Relaxed point defects in PbCuPdSe3 (P212121)

Each is one defect in a periodic cell, named by the atoms that it adds and removes. Nearby atoms may have rearranged, and its site needn't be the most stable one. Unless it was free, the lattice is the bulk crystal's, which may come from another functional.

One Se vacancy (Cu8Pb8Pd8Se23), relaxed in r2SCAN:
47
Lattice="5.2953 -7.9867 0 0 -15.9733 0 0 0 -13.1382" pbc="T T T"
Cu 5.156 -19.032 -12.368
Cu 5.07 -11.158 -12.305
Se 3.957 -21.039 -12.007
Se 3.78 -13.12 -12.022
Se 3.852 -9.128 -12.009
Se 3.96 -17.025 -11.912
Pb 0.578 -15.084 -11.32
Pb 0.616 -6.939 -11.312
Se 1.323 -11.078 -10.486
Se 1.347 -3.091 -10.516
Pd 2.632 -9.103 -9.855
Pd 2.629 -5.09 -9.878
Pd 2.629 -17.065 -9.839
Pd 2.566 -13.085 -9.823
Se 3.876 -15.051 -9.174
Se 3.942 -7.086 -9.246
Pb 4.632 -11.033 -8.354
Pb 4.632 -18.986 -8.341
Se 1.317 -17.03 -7.738
Se 1.365 -13.052 -7.652
Se 1.33 -9.023 -7.725
Se 1.382 -5.088 -7.732
Cu 0.094 -15.042 -7.358
Cu 0.081 -7.05 -7.333
Cu 2.712 -4.887 -5.813
Cu 2.67 -12.869 -5.707
Se 3.923 -6.904 -5.552
Se 4.002 -18.92 -5.409
Se 4.005 -14.84 -5.436
Se 3.984 -10.922 -5.393
Pb 2 -16.935 -4.87
Pb 1.964 -9.002 -4.786
Se 1.238 -4.878 -3.938
Se 1.223 -12.933 -3.795
Pd 5.116 -22.845 -3.462
Pd 5.286 -18.849 -3.265
Pd 5.231 -14.842 -3.281
Pd 5.274 -10.856 -3.255
Se 3.958 -16.845 -2.683
Se 4.033 -8.827 -2.593
Pb 3.459 -12.688 -1.831
Pb 3.217 -5.053 -1.786
Se 1.245 -10.862 -1.134
Se 1.189 -6.931 -1.132
Se 1.178 -2.968 -1.074
Cu 2.483 -8.862 -0.761
Cu 2.92 -17.487 -0.745
